Relaxed structures from a DFT study of the aqueous cleavage of the Ti-O bond of Ti(OH)2F-OTi(OH)3 (a cluster model of TiO2) by H3PO4; 3 further explicit waters

They can include metastable forms and fragments. Learned potentials proposed many of the starting structures.

The reactants' complex (1 F, 14 H, 13 O, 1 P and 2 Ti atoms, singlet), relaxed in B3LYP-D4 in a continuum of water:
31
pbc="F F F"
O -2.556 -3.52 -1.281
Ti -1.617 -1.98 -1.003
O -0.037 -2.396 -0.191
O -1.315 -1.14 -2.554
O -2.546 -0.844 0.115
Ti -2.466 0.772 0.871
O -1.589 1.885 -0.202
O -1.357 0.648 2.367
F -4.122 1.393 1.234
O 3.016 -0.079 0.103
P 1.786 0.728 0.598
O 0.927 -0.32 1.425
O 2.384 1.752 1.616
O 0.988 1.371 -0.494
O 2.315 -1.778 -1.668
O 0.411 2.778 2.945
O 0.935 0.242 -2.961
H -3.065 -3.704 -2.087
H 0.324 -1.757 0.464
H -0.501 -0.611 -2.788
H -0.61 1.732 -0.368
H -1.631 0.135 3.147
H 2.792 -0.79 -0.623
H 0.078 0.035 1.831
H 1.664 2.214 2.179
H 1.94 -1.162 -2.337
H 1.518 -2.168 -1.244
H -0.287 2.093 2.835
H 0.565 2.838 3.901
H 0.985 0.777 -2.13
H 1.066 0.854 -3.7

The products' complex (1 F, 14 H, 13 O, 1 P and 2 Ti atoms, singlet), relaxed in B3LYP-D4 in a continuum of water:
31
pbc="F F F"
O 4.07 -1.038 1.987
Ti 2.696 -1.059 0.799
O 3.229 -0.748 -0.872
O 1.839 -2.704 0.863
O 1.456 0.223 1.239
Ti -1.561 -1.402 -0.701
O -2.066 -0.509 0.766
O -0.539 -2.759 -0.236
F -3.021 -2.004 -1.574
O 0.491 1.708 -0.645
P 0.364 0.955 -2.027
O -0.595 -0.252 -1.794
O -0.361 1.958 -2.975
O 1.677 0.537 -2.594
O -2.764 2.531 -2.313
O -0.562 -0.337 2.98
O -2.187 2.275 0.323
H 5.012 -1.051 1.746
H 2.68 -0.269 -1.563
H 1.92 -3.291 1.633
H -1.561 -0.491 1.626
H 0.373 -2.772 0.196
H 0.879 1.143 0.11
H 0.76 0.054 1.924
H -2.697 2.441 -1.325
H -1.339 2.183 -2.739
H -3.383 1.84 -2.597
H -0.828 0.345 3.618
H -0.437 -1.147 3.502
H -2.313 1.322 0.519
H -1.233 2.321 0.123

An intermediate (1 F, 14 H, 13 O, 1 P and 2 Ti atoms, singlet), relaxed in B3LYP-D4 in a continuum of water:
31
pbc="F F F"
O 3.845 0.443 1.691
Ti 2.655 0.005 0.409
O 3.479 -0.087 -1.23
O 1.859 -1.648 0.78
O 1.305 1.156 0.269
Ti -0.45 1.474 -0.249
O -2.566 1.958 -0.383
O -0.392 0.8 -1.886
F -0.259 3.288 -0.238
O -1.944 -2.082 0.542
P -1.549 -1.078 1.69
O -1.148 0.258 1.022
O -2.663 -0.943 2.665
O -0.254 -1.638 2.401
O 1.79 0.591 -3.268
O -4.122 1.21 1.645
O -0.072 -2.096 -1.259
H 3.841 1.218 2.275
H 4.438 -0.159 -1.361
H 1.732 -0.15 -3.891
H -2.819 2.855 -0.65
H 0.449 0.739 -2.464
H -1.253 -2.146 -0.203
H -4.99 0.894 1.348
H 2.411 -2.43 0.948
H 0.565 -1.655 1.818
H 2.466 0.317 -2.599
H -3.694 0.427 2.068
H -3.168 1.687 0.373
H 0.688 -2.013 -0.641
H -0.182 -1.196 -1.623

An intermediate (1 F, 14 H, 13 O, 1 P and 2 Ti atoms, singlet), relaxed in B3LYP-D4 in a continuum of water:
31
pbc="F F F"
O 2.616 0.263 -0.333
Ti 2.22 0.352 1.41
O 1.564 2.07 1.711
O 3.668 0.03 2.457
O 0.919 -0.847 1.818
Ti -0.84 -1.252 1.772
O -1.357 -2.402 0.502
O -2.129 -0.046 2.443
F -0.923 -2.326 3.235
O -0.899 0.327 0.053
P -1.43 1.811 -0.158
O -2.361 2.036 1.074
O -0.192 2.767 -0.044
O -2.099 2.026 -1.466
O 0.516 -0.496 -1.845
O -0.754 1.022 -3.654
O -0.061 -3.159 -1.772
H 1.938 -0.026 -1
H 1.491 2.446 2.604
H 4.591 0.102 2.161
H -0.881 -2.697 -0.316
H -2.464 -0.125 3.35
H -0.312 -0.039 -0.745
H -2.35 1.239 1.735
H 0.474 2.546 0.693
H 0.143 -0.008 -2.63
H 0.347 -1.461 -1.966
H -1.269 1.467 -2.938
H -0.221 1.724 -4.058
H -0.623 -3.566 -2.451
H 0.676 -3.778 -1.642

An intermediate (1 F, 14 H, 13 O, 1 P and 2 Ti atoms, singlet), relaxed in B3LYP-D4 in a continuum of water:
31
pbc="F F F"
O 1.106 -2.22 -3.628
Ti 0.411 -1.74 -2.049
O -1.362 -2.193 -1.889
O 1.263 -2.475 -0.662
O 0.538 0.138 -1.85
Ti 0.323 1.354 -0.196
O -0.774 2.732 0.928
O 1.73 1.163 0.643
F 0.564 2.801 -1.36
O -2.252 -2.075 0.626
P -1.346 -1.085 1.455
O -0.943 0.064 0.514
O -2.045 -0.656 2.697
O -0.04 -1.94 1.756
O 1.869 -0.538 2.755
O -1.703 1.969 3.232
O 1.286 1.714 -3.806
H 1.889 -2.773 -3.791
H -1.911 -2.573 -2.594
H 0.877 -2.422 0.246
H -0.43 3.637 1.005
H 1.893 0.151 2.042
H -1.979 -2.177 -0.333
H -1.885 1.002 3.095
H -1.138 2.463 1.837
H 0.702 -1.411 2.228
H 1.623 -0.063 3.564
H -2.564 2.37 3.425
H 0.856 0.651 -2.662
H 1.213 2.476 -3.2
H 2.229 1.657 -4.029

An intermediate (1 F, 14 H, 13 O, 1 P and 2 Ti atoms, singlet), relaxed in B3LYP-D4 in a continuum of water:
31
pbc="F F F"
O 1.965 3.102 2.368
Ti 0.823 2.229 1.278
O 1.076 2.678 -0.443
O -0.939 2.553 1.71
O 1.065 0.413 1.433
Ti 0.453 -1.169 0.888
O 1.845 -1.159 -0.599
O 0.106 -3.105 -0.065
F 1.221 -2.223 2.161
O -2.71 0.808 0.859
P -2.146 -0.62 0.507
O -1.324 -1.176 1.729
O -3.278 -1.472 0.048
O -0.935 -0.499 -0.475
O -2.225 -3.654 -1.186
O -0.577 1.599 -2.17
O 3.032 0.968 -1.427
H 2.549 3.837 2.116
H 0.42 2.369 -1.149
H -1.235 3.096 2.459
H 2.329 -0.322 -0.926
H -0.754 -3.331 -0.534
H -2.039 1.479 1.196
H -1.424 2.057 -2.275
H 1.753 -1.784 -1.336
H -2.722 -2.884 -0.809
H -2.231 -3.52 -2.146
H 0.334 -3.871 0.484
H -0.776 0.808 -1.611
H 3.891 1.101 -0.996
H 2.455 1.692 -1.09

A reactant or product on its own (1 F, 4 H, 6 O, 1 P and 1 Ti atoms, singlet), relaxed in B3LYP-D4 in a continuum of water:
13
pbc="F F F"
O -1.782 -0.896 -2.23
P -1.472 -0.61 -0.821
O -1.805 0.902 -0.473
O -2.362 -1.53 0.116
O 0.003 -0.847 -0.383
Ti 1.495 -0.146 0.477
O 0.924 1.286 1.375
O 2.729 0.299 -0.724
F 2.191 -1.336 1.621
H -1.404 1.246 0.347
H -2.188 -1.458 1.072
H 1.015 2.225 1.134
H 2.656 0.866 -1.511
